Relaxed structures: I4/mmm In(101) on R-3m PtCoO2(0001)

3 cells of In(101) on 4 of PtCoO2(0001), with [13-1] along [1-210]; the film is strained by −1.7% and −2.3% in the plane and +3.4% along its normal. The learned potential PET-MAD placed the film on the substrate, for up to three pairs of terminations. DFT then relaxed up to 6 Å on each side of the interface, with the rest of the substrate held and the rest of the film rigid, and the same atoms of each slab alone.

The strained slab of I4/mmm In(101) alone (In15), relaxed in r2SCAN+rVV10:
15
Lattice="5.6307 0 0 -2.8154 4.8763 0 0 0 24" pbc="T T F"
In 1.077 0.046 6.354
In 3.893 1.671 6.356
In 1.078 3.297 6.355
In 2.949 0.023 9.174
In 0.133 1.649 9.173
In 2.949 3.274 9.172
In 4.837 0.073 11.988
In 2.022 1.698 11.988
In -0.794 3.324 11.988
In 1.095 0.047 14.731
In 3.911 1.673 14.731
In 1.096 3.298 14.731
In 2.985 0.04 17.495
In 0.169 1.665 17.495
In 2.985 3.291 17.495
